Relaxed point defects in LuAlO3 (Pnma)

Each is one defect in a periodic cell, named by the atoms that it adds and removes. Nearby atoms may have rearranged, and its site needn't be the most stable one. Unless it was free, the lattice is the bulk crystal's, which may come from another functional.

One interstitial F atom (Al16FLu16O48, charge +2, atomic moments summing to 0.9 μB), loosely relaxed in r2SCAN:
81
Lattice="0 0 10.188 -5.3296 -7.3072 5.094 5.3296 -7.3072 5.094" pbc="T T T"
Lu -0.319 -1.777 2.606
O 1.116 -3.233 3.548
O -1.584 -3.268 4.068
O -0.138 -5.434 4.621
Al -0.052 -7.283 5.099
Lu -2.296 -5.328 5.099
Al 0.019 -3.6 5.073
Lu 2.941 -5.466 5.183
O 0.163 -1.788 5.543
F -3.891 -6.632 6.037
O 1.539 -6.925 6.126
O 1.586 -3.962 6.098
O -1.186 -6.864 6.617
O 4.255 -6.908 6.603
O -1.087 -3.95 6.613
O -2.246 -9.466 6.905
O -3.304 -8.582 7.053
O 2.802 -9.093 7.159
Lu 0.328 -5.428 7.541
Al 2.664 -10.904 7.631
Al 2.66 -7.281 7.634
Al 2.658 -3.656 7.613
Lu -0.391 -1.803 7.686
Lu -0.21 -9.117 7.772
Al -2.586 -7.047 7.786
O 2.529 -5.456 8.087
O -2.871 -5.362 8.161
O 1.041 -3.297 8.63
O 1.1 -10.59 8.678
O 1.079 -7.611 8.668
O -4.28 -7.48 8.661
O -1.603 -10.563 9.121
O -1.602 -7.703 9.123
O 3.738 -7.633 9.163
O -1.62 -3.246 9.167
O -0.228 -12.755 9.653
O -0.213 -5.464 9.673
Lu 2.32 -9.096 10.114
Al -0.018 -10.948 10.168
Lu -2.979 -9.131 10.18
Al -0.015 -7.27 10.179
Al 5.3 -7.281 10.218
Al -0.037 -3.64 10.174
Lu 2.967 -5.489 10.251
Lu -2.364 -5.388 10.336
O 0.11 -9.105 10.628
O 0.114 -1.764 10.598
O 1.558 -11.28 11.208
O -3.743 -6.93 11.206
O 1.553 -6.927 11.206
O 1.538 -4.032 11.196
O -1.115 -11.261 11.675
O 4.23 -6.959 11.732
O -1.11 -6.937 11.688
O -1.09 -3.964 11.707
O -2.554 -9.107 12.338
O 2.76 -9.105 12.254
Lu 0.281 -5.476 12.648
Lu 0.228 -12.664 12.719
Al 2.625 -10.899 12.732
Al -2.673 -7.254 12.732
Al 2.608 -7.299 12.732
Al 2.674 -3.8 12.749
Lu -0.331 -9.097 12.779
O 2.455 -5.511 13.24
O -2.797 -5.436 13.167
O 1.02 -10.566 13.758
O 1.015 -7.65 13.759
O -4.292 -7.611 13.761
O -1.599 -10.622 14.241
O 3.664 -7.653 14.252
O -1.642 -7.606 14.281
O -0.158 -12.767 14.842
Lu -3.056 -9.165 14.956
Lu 2.275 -9.113 15.203
Al 5.186 -7.27 15.196
Al -0.038 -10.924 15.307
O 0.103 -9.101 15.793
O 1.564 -11.252 16.31
O -1.087 -11.412 16.8
Lu 0.334 -12.789 17.731

One interstitial B atom (Al16BLu16O48, charge +3), loosely relaxed in r2SCAN:
81
Lattice="0 0 10.188 -5.3296 -7.3072 5.094 5.3296 -7.3072 5.094" pbc="T T T"
Lu -0.311 -1.78 2.575
O 1.082 -3.259 3.555
O -0.162 -5.543 4.495
O -1.553 -3.149 4.453
Al 0.272 -3.914 4.978
Al -5.289 -7.263 5.128
Lu 3.043 -5.507 5.147
Lu -2.385 -5.546 5.16
O 0.014 -1.953 5.745
B -1.24 -2.714 5.87
O 1.609 -6.969 6.068
O 1.634 -4.077 6.093
O -3.768 -6.954 6.177
O -1.016 -4.008 6.55
O 4.254 -6.972 6.602
O -1.082 -6.916 6.599
O -2.553 -9.118 7.172
O 2.794 -9.127 7.286
Al -2.668 -10.955 7.638
Al 2.683 -7.257 7.601
Lu 0.341 -5.517 7.642
Al 2.67 -3.669 7.632
Lu -0.394 -9.13 7.683
Al -2.683 -7.298 7.659
Lu -0.219 -1.742 7.986
O -2.812 -5.479 8.135
O 2.519 -5.485 8.11
O 0.974 -7.572 8.599
O 1.06 -10.58 8.652
O -4.277 -7.708 8.744
O 1.076 -3.351 8.671
O -1.604 -3.252 9.117
O -1.604 -10.602 9.17
O -1.629 -7.651 9.17
O 3.738 -7.616 9.168
O -0.138 -12.785 9.703
O -0.211 -5.459 9.781
Lu 2.105 -8.96 9.859
Lu -2.979 -9.12 10.117
Al -0.01 -10.962 10.204
Al -0.098 -7.294 10.192
Lu 3.007 -5.44 10.249
Al -0.018 -3.652 10.21
Lu -2.408 -5.498 10.277
O 0.126 -1.813 10.594
O 0.085 -9.119 10.659
O 1.563 -11.38 11.233
O -3.791 -6.977 11.24
O 1.592 -6.977 11.163
O 1.569 -4.001 11.214
O -1.081 -11.32 11.717
O -1.127 -6.956 11.712
O 4.241 -6.915 11.716
O 3.105 -9.332 11.844
O -1.091 -3.923 11.799
O -2.581 -9.145 12.27
Lu 0.324 -5.516 12.536
Lu 0.301 -12.779 12.664
Al -2.672 -7.298 12.745
Al 2.685 -7.224 12.703
Al 2.592 -11.003 12.768
Lu -0.376 -9.137 12.809
O 2.489 -5.459 13.204
O -2.806 -5.419 13.208
O 1.092 -10.546 13.734
O 1.14 -7.741 13.675
O -4.192 -7.59 13.83
O 3.73 -7.677 14.209
O -1.591 -10.611 14.252
O -1.587 -7.678 14.251
O -0.122 -12.753 14.815
Lu -2.964 -9.154 15.221
Lu 2.322 -9.106 15.242
Al 0.006 -7.32 15.249
Al -0.034 -14.559 15.296
Al -0.007 -10.934 15.264
O 0.134 -9.12 15.744
O 1.579 -11.28 16.272
O -1.084 -11.281 16.805
Lu 0.311 -12.758 17.746
Al 2.585 -10.952 17.767

One interstitial B atom (Al16BLu16O48, charge +1), loosely relaxed in r2SCAN:
81
Lattice="0 0 10.188 -5.3296 -7.3072 5.094 5.3296 -7.3072 5.094" pbc="T T T"
Lu -0.308 -1.826 2.653
O 1.118 -3.249 3.575
O -1.569 -3.339 4.078
O 0.078 -5.481 4.548
Lu -2.065 -5.482 5.011
Al 0.063 -3.639 5.089
Lu 2.848 -5.481 5.179
O 0.145 -1.829 5.551
O -3.927 -6.716 6.055
O 1.573 -6.964 6.155
O 1.572 -3.995 6.156
O 4.203 -6.977 6.625
O -1.079 -6.913 6.592
O -1.079 -4.048 6.591
O -2.541 -9.051 7.103
O 2.818 -9.135 7.197
Al -2.651 -10.936 7.636
Lu 0.333 -5.482 7.604
Lu -0.345 -9.116 7.678
Al 2.663 -7.308 7.66
Al -2.649 -7.247 7.659
Al -2.649 -3.714 7.657
Al 2.663 -3.652 7.66
Lu -0.344 -1.842 7.678
O -2.845 -5.48 8.158
O 2.535 -5.48 8.156
O -4.262 -7.627 8.639
O 1.045 -10.599 8.663
O 1.077 -7.674 8.667
O 1.077 -3.287 8.668
O -1.615 -10.533 9.165
O -1.567 -7.657 9.155
O 3.754 -7.653 9.186
O -1.566 -3.305 9.153
O -0.124 -5.48 9.744
O -0.29 -12.787 9.82
Lu -3.007 -9.07 10.118
Lu 2.352 -9.126 10.055
B 1.106 -12.786 10.226
Al -0.147 -10.817 10.201
Al 0.027 -7.317 10.186
Al 0.027 -3.643 10.186
Lu -2.299 -5.481 10.339
Lu 3.024 -5.48 10.329
O 0.189 -9.13 10.7
O 0.189 -1.831 10.699
O 1.402 -11.552 11.15
O -3.706 -7 11.186
O 1.628 -6.962 11.205
O 1.626 -3.997 11.206
O -1.128 -11.291 11.718
O -1.01 -7.022 11.698
O -1.011 -3.938 11.697
O 4.293 -6.982 11.775
O 2.79 -9.216 12.197
O -2.512 -9.132 12.291
Lu 0.358 -5.481 12.582
Al -2.62 -7.323 12.703
Al 2.679 -7.332 12.73
Al -2.62 -3.637 12.704
Lu 0.219 -12.788 12.785
Lu -0.308 -9.132 12.842
O -2.597 -5.48 12.942
O 2.533 -5.48 13.204
O 1.069 -10.64 13.734
O -4.284 -7.668 13.756
O 1.119 -7.711 13.762
O -1.573 -10.615 14.278
O 3.715 -7.735 14.259
O -1.57 -7.622 14.267
O -0.145 -12.787 14.895
Lu -2.977 -9.143 15.149
Lu 2.323 -9.197 15.211
Al 0.003 -14.605 15.332
Al 0.004 -10.97 15.332
Al 5.185 -7.45 15.295
Al 0.064 -7.321 15.278
O 0.145 -9.131 15.739
O 1.622 -11.268 16.282
O -1.038 -11.285 16.869
Lu 0.493 -12.789 17.889

One interstitial B atom (Al40BLu40O120, charge +2, atomic moments summing to 0.8 μB), relaxed in r2SCAN:
201
Lattice="5.3296 7.3072 -10.188 5.3296 -7.3072 -10.188 -10.6593 7.3072 -5.094" pbc="T T T"
O 2.778 5.559 -23.458
Lu -0.349 5.462 -22.804
O 1.082 4.019 -21.915
O 1.048 6.989 -21.94
O 3.731 4.039 -21.425
O -1.584 6.961 -21.4
Al 0.01 3.657 -20.386
Al 5.314 3.661 -20.394
Lu 2.342 5.485 -20.447
Lu 8.247 1.826 -20.269
Al -0.006 7.293 -20.346
Lu -2.363 9.134 -20.283
O 0.154 5.484 -19.915
O 6.893 0.356 -19.357
O 1.603 3.304 -19.372
O 6.892 3.299 -19.358
O 1.594 7.652 -19.364
O 9.542 0.359 -18.874
O -1.046 3.321 -18.855
O 4.254 3.3 -18.869
O -1.077 7.641 -18.83
O -2.522 5.47 -18.284
O 2.824 5.486 -18.314
Lu 0.377 1.827 -17.977
Lu 5.644 1.828 -17.914
Lu 0.331 9.135 -17.908
Al 7.972 -0.015 -17.833
Al -2.648 3.652 -17.842
Al 2.684 3.659 -17.839
Lu -0.315 5.483 -17.764
Al -2.661 7.311 -17.83
Al -2.661 10.958 -17.83
O -2.732 1.827 -17.456
O 2.548 1.827 -17.376
O 7.872 1.827 -17.358
O -2.81 9.134 -17.353
O 1.106 -0.388 -16.819
O 6.41 -0.357 -16.814
O -4.28 4.012 -16.784
O 1.106 4.041 -16.819
O 6.409 4.011 -16.814
O -4.253 6.944 -16.809
O 1.081 6.953 -16.814
O -4.254 11.325 -16.809
O 3.752 -0.358 -16.309
O -1.573 3.967 -16.282
O 3.752 4.012 -16.31
O -1.579 6.949 -16.305
O 0.058 1.827 -15.81
O 5.193 1.827 -15.763
O -0.143 9.134 -15.756
Lu 2.362 -1.843 -15.37
Lu 7.663 -1.825 -15.358
Lu -2.979 5.517 -15.42
Lu 2.361 5.496 -15.371
Al 0.085 -0.032 -15.286
Al 5.331 0.004 -15.293
Lu -2.009 1.827 -15.324
Al 0.084 3.685 -15.285
Al 5.332 3.651 -15.293
Al -5.327 7.316 -15.279
Al 0.013 7.308 -15.285
Al -5.328 10.952 -15.279
Lu 2.993 1.828 -15.225
Lu -2.324 9.133 -15.2
B -4.218 1.827 -15.062
O 0.165 -1.828 -14.802
O 5.477 -1.827 -14.825
O -5.155 5.498 -14.757
O 0.165 5.482 -14.802
O 5.477 5.481 -14.825
O -5.156 12.77 -14.757
O 6.923 -4.003 -14.268
O 6.923 0.346 -14.263
O 1.615 0.35 -14.256
O -3.917 0.596 -14.321
O -3.918 3.058 -14.321
O 1.614 3.303 -14.256
O 6.923 3.308 -14.263
O -3.729 7.661 -14.275
O 1.598 7.672 -14.267
O -3.729 10.607 -14.275
O -1.074 0.393 -13.773
O 4.269 0.35 -13.755
O -1.074 3.26 -13.773
O 4.269 3.304 -13.755
O -1.076 7.643 -13.757
O -1.075 10.625 -13.758
O -2.551 5.402 -13.27
O 2.821 -1.828 -13.222
O 2.819 5.482 -13.222
Lu 0.373 1.826 -12.799
Lu 5.658 1.828 -12.814
Al -2.672 7.291 -12.752
Lu -4.991 9.134 -12.818
Lu 0.329 9.135 -12.829
Al -2.672 10.976 -12.753
Al 2.657 -3.651 -12.743
Lu -0.343 -1.822 -12.664
Lu 5.004 -1.81 -12.703
Al -2.651 0.046 -12.698
Al 2.682 -0.002 -12.736
Al -2.65 3.607 -12.698
Al 2.681 3.656 -12.736
Lu -0.342 5.476 -12.663
Lu 5.002 5.464 -12.703
Al 2.656 7.305 -12.743
Lu -5.155 1.828 -12.627
Lu -5.678 5.499 -12.616
O 2.543 1.827 -12.252
O -2.806 9.134 -12.271
O -2.873 1.827 -12.244
O -4.282 3.972 -11.752
O 1.066 -3.286 -11.727
O 1.068 -0.349 -11.729
O 1.068 4.002 -11.728
O -4.247 6.942 -11.726
O 1.066 6.94 -11.726
O 3.706 -3.276 -11.21
O 3.748 -0.368 -11.203
O -1.598 -0.344 -11.212
O -6.913 4 -11.212
O -1.597 3.998 -11.213
O 3.748 4.022 -11.203
O -6.917 6.946 -11.204
O -1.598 6.922 -11.236
O 3.705 6.93 -11.21
O -6.917 11.322 -11.205
O -0.154 1.826 -10.677
O 5.189 1.827 -10.667
O -5.462 9.134 -10.665
O -0.153 9.134 -10.689
O 5.183 -5.48 -10.64
O -5.493 1.827 -10.547
Lu 2.294 -1.797 -10.275
Lu 2.294 5.449 -10.275
Lu -2.986 5.474 -10.258
Al 5.185 -3.49 -10.199
Al -0.006 0.01 -10.191
Al -0.006 3.643 -10.191
Al -5.335 3.668 -10.158
Al 5.185 7.144 -10.198
Al -5.318 7.304 -10.197
Al -0.015 7.301 -10.205
Lu -2.328 1.826 -10.08
Lu 3.004 1.826 -10.103
Lu -7.645 9.133 -10.102
Lu -2.333 9.134 -10.126
O 0.126 -1.818 -9.722
O -5.175 5.477 -9.727
O 0.126 5.471 -9.721
O 1.59 0.358 -9.178
O -3.736 3.308 -9.176
O 1.59 3.295 -9.178
O -3.726 7.657 -9.184
O 4.213 -4.011 -8.686
O -1.074 0.366 -8.663
O 4.259 0.361 -8.656
O -1.073 3.287 -8.663
O 4.259 3.292 -8.656
O -6.376 7.64 -8.667
O -1.076 7.662 -8.681
O -6.406 3.321 -8.642
O 2.806 -1.822 -8.13
O -7.852 5.492 -8.096
O -2.505 5.475 -8.125
O 2.805 5.476 -8.13
Lu 0.335 1.827 -7.714
Al -7.978 7.309 -7.654
Al -2.646 7.302 -7.65
Al 2.643 -3.638 -7.645
Lu -0.324 -1.823 -7.57
Al -2.661 0.001 -7.643
Al 2.664 0.005 -7.643
Al 2.664 3.648 -7.643
Al -2.661 3.652 -7.643
Lu -5.645 5.477 -7.575
Lu -0.323 5.476 -7.569
O -2.812 1.827 -7.174
O 2.52 1.826 -7.156
O 1.079 -0.357 -6.628
O -4.249 4.008 -6.627
O 1.079 4.01 -6.628
O -9.61 6.949 -6.596
O -1.582 -0.345 -6.117
O -6.909 4.013 -6.117
O -1.581 3.999 -6.118
O -6.903 6.995 -6.094
O -0.134 1.827 -5.56
Lu 2.333 -1.828 -5.169
Lu -8.309 5.446 -5.233
Al 0.003 -0.002 -5.107
Al -5.317 3.654 -5.097
Al 0.004 3.655 -5.107
Lu -2.327 1.827 -5.025
O 1.593 0.349 -4.08
O -3.731 3.289 -4.079
O -1.062 0.357 -3.558
O -1.062 3.297 -3.558
Lu 0.377 1.827 -2.691
O -2.804 1.827 -2.048

One interstitial Mg atom (Al16Lu16MgO48, charge +2), loosely relaxed in r2SCAN:
81
Lattice="0 0 10.188 -5.3296 -7.3072 5.094 5.3296 -7.3072 5.094" pbc="T T T"
Al -2.65 -3.695 2.594
Lu -0.33 -1.851 2.662
O 1.109 -3.253 3.593
O -1.535 -3.354 4.142
O 0.113 -5.481 4.672
Lu 2.82 -5.482 5.147
Al 0.115 -3.58 5.12
Lu -1.844 -5.485 5.434
O 0.18 -1.797 5.589
O -3.727 -6.838 6.032
O 1.633 -7.014 6.168
O 1.632 -3.947 6.168
O 4.249 -6.971 6.637
O -0.958 -6.971 6.692
O -0.96 -3.992 6.689
O -2.524 -9.072 7.122
O 2.799 -9.184 7.249
Al -2.687 -10.913 7.643
Lu -0.334 -9.118 7.723
Al -2.684 -7.303 7.658
Al 2.688 -7.334 7.676
Lu 0.431 -5.48 7.685
Lu -0.334 -1.844 7.724
O -2.786 -5.481 8.068
O 2.568 -5.481 8.152
O -4.269 -7.621 8.645
O 1.025 -10.698 8.716
O 1.079 -7.67 8.699
O 1.08 -3.293 8.7
O -1.639 -10.493 9.151
O 3.748 -7.697 9.179
O -1.601 -7.623 9.188
O -1.599 -3.34 9.187
O -0.448 -12.789 9.592
Mg 1.326 -12.766 9.724
O -0.118 -5.481 9.77
Lu 2.321 -9.175 10.093
Al -0.198 -10.843 10.201
Lu -2.975 -9.051 10.181
Al -0.002 -7.308 10.223
Al 5.3 -7.33 10.174
Lu -2.315 -5.48 10.239
Al -0.001 -3.653 10.223
Lu 2.941 -5.48 10.309
O 0.121 -9.122 10.697
O 0.121 -1.837 10.694
O 1.604 -11.42 11.136
O 1.567 -6.972 11.236
O -3.736 -6.922 11.23
O 1.567 -3.987 11.237
O -1.083 -11.298 11.731
O 4.211 -6.997 11.701
O -1.091 -6.935 11.75
O -1.091 -4.026 11.748
O 2.807 -9.195 12.219
O -2.53 -9.085 12.344
Lu 0.349 -5.48 12.646
Lu 0.293 -12.787 12.721
Al 2.644 -7.355 12.738
Al 2.647 -10.965 12.75
Al -2.642 -10.935 12.769
Al -2.652 -7.266 12.783
Lu -0.331 -9.109 12.853
O 2.517 -5.48 13.177
O -2.811 -5.481 13.358
O 1.062 -10.647 13.742
O 1.11 -7.706 13.781
O -4.305 -7.575 13.801
O 3.692 -7.773 14.246
O -1.581 -10.573 14.273
O -1.534 -7.609 14.333
O -0.168 -12.788 14.888
Lu -3.01 -9.095 15.183
Al -0.029 -10.938 15.269
Lu 2.358 -9.217 15.273
Al 0.117 -7.381 15.309
Al 5.142 -7.416 15.292
O 0.182 -9.165 15.777
O 1.592 -11.347 16.328
O -1.119 -11.272 16.796
Lu 0.229 -12.79 17.511

One interstitial Mg atom (Al16Lu16MgO48), loosely relaxed in r2SCAN:
81
Lattice="0 0 10.188 -5.3296 -7.3072 5.094 5.3296 -7.3072 5.094" pbc="T T T"
Lu -0.267 -1.914 2.583
O 1.137 -3.309 3.615
O -1.416 -3.537 3.925
O -0.09 -5.562 4.696
Al 0.053 -7.37 5.143
Lu -2.302 -5.751 5.136
Al 0.068 -3.722 5.086
Lu 3.03 -5.422 5.18
O 0.091 -1.853 5.558
O -3.739 -7.052 6.122
O 1.632 -6.951 6.089
O 1.586 -3.993 6.133
O 4.241 -6.898 6.471
O -1.169 -4.037 6.548
O -1.06 -6.978 6.657
O 2.838 -9.142 7.147
O -2.465 -9.151 7.187
Al 2.746 -7.282 7.504
Lu 0.37 -5.508 7.563
Al -2.642 -10.954 7.68
Al -2.637 -7.344 7.678
Lu -0.385 -1.834 7.708
Lu -0.266 -9.151 7.807
O 2.579 -5.452 8.05
O -2.842 -5.532 8.177
O 1.074 -10.731 8.631
O 1.08 -7.542 8.611
O -4.165 -7.728 8.677
O 1.066 -3.332 8.657
O 4.061 -7.626 8.824
O -1.599 -3.315 9.13
O -1.568 -10.598 9.203
O -1.576 -7.689 9.2
O -0.149 -12.804 9.664
O -0.179 -5.481 9.685
Lu -3.007 -9.147 10.114
Lu 2.549 -7.997 10.149
Al -5.277 -7.284 10.135
Al 0.047 -10.951 10.185
Al -0.089 -7.289 10.236
Al -0.042 -3.666 10.162
Lu -2.358 -5.502 10.315
Lu 2.918 -5.261 10.268
Mg 2.783 -10.358 10.469
O 0.206 -9.101 10.642
O 0.086 -1.832 10.607
O -3.782 -6.982 11.209
O 1.544 -11.527 11.268
O 1.512 -3.911 11.274
O 1.361 -6.773 11.436
O 4.137 -6.998 11.622
O -1.126 -4.025 11.636
O -1.039 -11.288 11.722
O -1.149 -6.941 11.732
O 2.753 -9.169 12.248
O -2.506 -9.141 12.254
Lu 0.27 -12.863 12.684
Al -2.647 -10.941 12.729
Al -2.693 -7.347 12.727
Lu 0.237 -5.398 12.719
Al 2.6 -11.047 12.847
Lu -0.293 -9.137 12.765
Al 2.585 -7.27 12.834
O -2.828 -5.539 13.198
O 2.498 -5.46 13.265
O -4.268 -7.695 13.733
O 1.058 -10.615 13.782
O 1.079 -7.744 13.829
O 3.737 -7.682 14.211
O -1.587 -10.573 14.271
O -1.601 -7.693 14.298
O -0.15 -12.768 14.839
Lu -3.036 -9.158 15.248
Lu 2.355 -9.158 15.213
Al 5.313 -7.315 15.227
Al 0.006 -10.951 15.309
O 0.181 -9.158 15.837
O 1.587 -11.335 16.299
O -1.081 -11.318 16.841
Lu 0.313 -12.798 17.732
Al 2.648 -10.963 17.824

One interstitial Mg atom (Al16Lu16MgO48, charge -2), loosely relaxed in r2SCAN:
81
Lattice="0 0 10.188 -5.3296 -7.3072 5.094 5.3296 -7.3072 5.094" pbc="T T T"
Lu -0.177 -1.807 2.555
O 1.167 -3.294 3.614
O -1.319 -3.262 3.803
O -0.157 -5.509 4.687
Al 0.038 -7.321 5.113
Al 5.265 -7.305 5.107
Lu -2.578 -6.246 5.073
Al 0.004 -3.673 5.072
Mg -2.648 -3.633 5.097
Lu 2.995 -5.426 5.176
O 0.122 -1.819 5.599
O 1.56 -6.909 6.124
O 1.562 -3.994 6.117
O -4.062 -7.001 6.436
O 4.125 -6.847 6.484
O -1.107 -6.981 6.648
O -1.124 -3.882 6.626
O 2.855 -9.109 7.102
O -2.507 -9.146 7.188
Lu 0.303 -5.449 7.484
Al 2.69 -7.277 7.562
Al -2.65 -10.962 7.65
Al -2.681 -7.328 7.725
Lu -0.384 -1.819 7.73
Lu -0.292 -9.151 7.804
O 2.518 -5.454 8.103
O -2.845 -5.496 8.183
O 1.118 -7.622 8.644
O 1.069 -3.29 8.624
O 1.13 -10.723 8.654
O -4.117 -7.753 8.807
O 4.066 -7.613 8.854
O -1.55 -10.605 9.175
O -1.552 -7.694 9.169
O -1.596 -3.302 9.16
O -0.142 -5.476 9.626
O -0.117 -12.784 9.69
Lu -2.986 -9.174 10.116
Al 0.008 -3.659 10.141
Al 0.016 -10.929 10.215
Lu 2.59 -8.329 10.221
Al -5.259 -7.295 10.18
Al -0.031 -7.281 10.179
Lu -2.334 -5.47 10.289
Lu 2.932 -5.419 10.278
O 0.172 -9.094 10.61
O 0.124 -1.824 10.569
O -3.756 -6.962 11.228
O 1.535 -3.977 11.253
O 1.413 -6.835 11.403
O 1.35 -11.37 11.464
O -1.112 -6.913 11.629
O -1.084 -4.036 11.591
O -1.15 -11.301 11.683
O 4.178 -7.013 11.669
O -2.497 -9.139 12.236
O 2.733 -9.091 12.39
Al -2.612 -7.339 12.639
Lu 0.19 -12.794 12.731
Al -2.672 -10.944 12.737
Lu 0.225 -5.43 12.725
Al -2.598 -3.624 12.665
Al 2.603 -10.981 12.807
Lu -0.229 -9.164 12.755
Al 2.612 -7.259 12.842
O -2.73 -5.511 13.087
O 2.499 -5.459 13.245
O -4.178 -7.587 13.806
O 1.081 -10.575 13.869
O 1.116 -7.692 13.851
O -1.412 -7.757 14.079
O -1.54 -10.62 14.233
O 3.758 -7.637 14.249
O -0.129 -12.779 14.9
Lu -2.932 -9.163 15.203
Lu 2.341 -9.137 15.184
Al -0.005 -10.944 15.331
O 0.15 -9.129 15.847
O 1.599 -11.303 16.308
O -1.068 -11.315 16.851
Lu 0.387 -12.781 17.746

One interstitial Mg atom (Al16Lu16MgO48, charge -4), loosely relaxed in r2SCAN:
81
Lattice="0 0 10.188 -5.3296 -7.3072 5.094 5.3296 -7.3072 5.094" pbc="T T T"
Lu -0.337 -1.831 2.684
O 1.021 -3.44 3.577
O -1.634 -3.132 4.021
O -0.826 -5.347 4.606
Lu -2.986 -5.578 4.977
Lu 2.872 -5.412 5.106
Al -0.205 -3.711 5.09
Mg -0.912 -7.142 5.421
O 0.087 -1.836 5.473
O 1.506 -3.984 6.122
O -4.189 -6.909 6.317
O 4.043 -6.877 6.515
O 1.445 -6.68 6.461
O -1.084 -3.954 6.66
O 2.797 -9.09 7.248
O -2.608 -9.122 7.299
O -0.932 -6.968 7.292
Al -2.718 -7.236 7.554
Al -2.669 -3.681 7.605
Lu -0.218 -1.895 7.632
Al 2.663 -10.953 7.664
Al 2.614 -7.235 7.681
Lu 0.306 -5.331 7.657
Al 2.641 -3.629 7.659
Lu -0.352 -9.038 7.759
O -2.945 -5.473 8.155
O 2.569 -5.396 8.25
O 1.061 -10.616 8.67
O -4.277 -7.67 8.699
O 1.109 -3.275 8.697
O 1.117 -7.736 8.755
O 3.795 -7.589 9.106
O -1.437 -3.497 9.056
O -1.624 -10.625 9.173
O -1.678 -7.684 9.407
O -0.141 -12.774 9.635
O -0.082 -5.504 9.789
Lu -3.082 -9.182 10.026
Lu 2.32 -9.066 10.077
Al -0.054 -10.939 10.184
Al 0.026 -7.301 10.243
Lu -2.285 -5.546 10.289
Lu 3.033 -5.404 10.344
Al 0.071 -3.711 10.254
O 0.14 -9.148 10.65
O 0.016 -1.851 10.691
O 1.741 -6.987 11.044
O -3.789 -6.973 11.205
O 1.643 -3.916 11.196
O 1.47 -11.312 11.274
O 4.304 -6.955 11.631
O -1.115 -11.28 11.728
O -1.07 -6.9 11.707
O -1.088 -3.984 11.724
O -2.635 -9.17 12.132
O 2.928 -9.197 12.157
Al -2.661 -7.354 12.647
Al 2.761 -7.393 12.637
Lu 0.172 -12.776 12.723
Al 2.658 -3.648 12.715
Lu -0.384 -9.214 12.773
Lu 0.36 -5.655 12.99
O -2.89 -5.479 13.027
O 2.701 -5.48 12.996
O 1.054 -7.773 13.192
O 1.14 -10.537 13.791
O -4.143 -7.609 13.862
O -1.578 -7.872 13.962
O 4.002 -7.838 14.002
O -1.555 -10.547 14.279
O -0.119 -12.718 14.884
Al 1.327 -7.423 14.966
Al 0.002 -14.6 15.256
Al 0.063 -10.809 15.281
Lu -2.993 -9.029 15.268
Al 5.189 -7.322 15.267
Lu 2.797 -9.462 15.357
O 0.238 -8.951 15.757
O 1.607 -11.269 16.29
O -1.015 -11.148 16.803
Lu 0.277 -12.748 17.655

One interstitial Mg atom (Al16Lu16MgO48, charge -3, atomic moments summing to 0.7 μB), loosely relaxed in r2SCAN:
81
Lattice="0 0 10.188 -5.3296 -7.3072 5.094 5.3296 -7.3072 5.094" pbc="T T T"
Lu -0.182 -1.821 2.57
O 1.202 -3.298 3.598
O -1.267 -3.337 3.769
O -0.149 -5.502 4.714
Al 0.025 -7.31 5.132
Lu -2.58 -6.217 5.053
Al 0.056 -3.659 5.077
Mg -2.559 -3.579 5.147
Lu 3.022 -5.443 5.183
O 0.33 -1.85 5.56
O 1.577 -6.921 6.128
O 1.596 -4.033 6.117
O -4.046 -6.979 6.416
O 4.147 -6.868 6.506
O -1.112 -6.966 6.638
O -1.109 -3.9 6.655
O 2.854 -9.124 7.101
O -2.49 -9.144 7.176
Lu 0.329 -5.452 7.483
Al 2.697 -7.295 7.581
Lu -0.515 -1.815 7.586
Al -2.68 -7.319 7.702
Lu -0.282 -9.155 7.802
O 2.543 -5.46 8.113
O -2.854 -5.495 8.185
O 1.091 -7.604 8.607
O 1.062 -3.278 8.596
O 1.139 -10.721 8.652
O -4.119 -7.737 8.776
O 4.039 -7.664 8.888
O -1.544 -7.666 9.142
O -1.518 -10.619 9.159
O -1.621 -3.302 9.167
O -0.14 -5.462 9.617
O -0.1 -12.793 9.692
Lu -2.907 -9.16 10.095
Al 0.003 -3.634 10.111
Al 0.048 -10.935 10.209
Al -5.269 -7.346 10.174
Al -0.038 -7.255 10.175
Lu 2.509 -8.302 10.273
Lu -2.341 -5.458 10.288
Lu 2.928 -5.432 10.292
O 0.146 -9.081 10.599
O 0.133 -1.821 10.597
O -3.76 -6.95 11.215
O 1.534 -3.969 11.245
O 1.368 -11.364 11.46
O 1.366 -6.8 11.454
O -1.132 -6.895 11.613
O -1.093 -4.033 11.566
O -1.131 -11.311 11.678
O 4.165 -7.039 11.686
O -2.457 -9.141 12.223
O 2.566 -9.082 12.507
Al -2.622 -7.35 12.629
Lu 0.196 -12.8 12.739
Al -2.668 -10.939 12.734
Lu 0.194 -5.386 12.747
Al -2.603 -3.635 12.674
Al 2.578 -10.988 12.831
Lu -0.202 -9.153 12.759
Al 2.568 -7.24 12.875
O -2.73 -5.517 13.073
O 2.501 -5.45 13.257
O -4.178 -7.587 13.792
O 1.047 -10.612 13.888
O 1.083 -7.657 13.887
O -1.418 -7.748 14.072
O -1.541 -10.609 14.23
O 3.736 -7.621 14.269
O -0.152 -12.804 14.906
Lu -2.95 -9.154 15.184
Lu 2.32 -9.133 15.176
Al -0.024 -10.958 15.338
Al 5.273 -7.327 15.282
O 0.138 -9.13 15.849
O 1.583 -11.31 16.316
O -1.069 -11.327 16.852
Lu 0.382 -12.808 17.738
Al -2.643 -10.963 17.828
